Relaxed crystal structures

Ni16Ge4Si4C (Cm), no spin, relaxed in r2SCAN:
{"group": "Cm", "cell": {"a": 10.123, "b": 7.432, "c": 7.369, "beta": 86.15}, "sites": [["Ni", "2a", 0.0257, 0, 0.2469], ["Ni", "2a", 0.5236, 0, 0.2135], ["Ni", "2a", 0.269, 0, 0.2894], ["Ni", "2a", 0.7709, 0, 0.3032], ["Ni", "2a", 0.0953, 0, 0.5535], ["Ni", "2a", 0.5642, 0, 0.5567], ["Ni", "2a", 0.3424, 0, 0.9448], ["Ni", "2a", 0.8265, 0, 0.9221], ["Si", "2a", 0.3362, 0, 0.6169], ["Si", "2a", 0.8588, 0, 0.5994], ["Ge", "2a", 0.0726, 0, 0.8564], ["Ge", "2a", 0.5958, 0, 0.8832], ["Ni", "4b", 0.4605, 0.244, 0.7653], ["Ni", "4b", 0.2178, 0.2646, 0.6942], ["Ni", "4b", 0.4066, 0.2431, 0.4352], ["Ni", "4b", 0.1727, 0.2546, 0.0801], ["Si", "4b", 0.1406, 0.2588, 0.3974], ["Ge", "4b", 0.4052, 0.2621, 0.1089], ["C", "2a", 0.1717, 0, 0.069]]}

Ni4GeSi (Pmn21), relaxed in r2SCAN:
{"group": "Pmn2_1", "cell": {"a": 3.731, "b": 5.044, "c": 7.091}, "sites": [["Ni", "2a", 0, 0.7867, 0.206], ["Ni", "2a", 0, 0.2995, 0.2949], ["Ni", "2a", 0, 0.9099, 0.5626], ["Ni", "2a", 0, 0.4276, 0.942], ["Si", "2a", 0, 0.4619, 0.6164], ["Ge", "2a", 0, 0.9639, 0.888]]}

Ni4GeAs (Pmn21), relaxed in r2SCAN:
{"group": "Pmn2_1", "cell": {"a": 3.598, "b": 5.809, "c": 6.956}, "sites": [["Ni", "2a", 0, 0.804, 0.208], ["Ni", "2a", 0, 0.2728, 0.3642], ["Ni", "2a", 0, 0.8769, 0.5948], ["Ni", "2a", 0, 0.4049, 0.9759], ["As", "2a", 0, 0.4829, 0.6603], ["Ge", "2a", 0, 0.0032, 0.9069]]}

Ni4GeSi (Pmn21), relaxed in revTPSS:
{"group": "Pmn2_1", "cell": {"a": 3.739, "b": 4.958, "c": 7.093}, "sites": [["Ni", "2a", 0, 0.7905, 0.206], ["Ni", "2a", 0, 0.3004, 0.2845], ["Ni", "2a", 0, 0.9124, 0.5579], ["Ni", "2a", 0, 0.4306, 0.9365], ["Si", "2a", 0, 0.4534, 0.6091], ["Ge", "2a", 0, 0.9576, 0.8848]]}
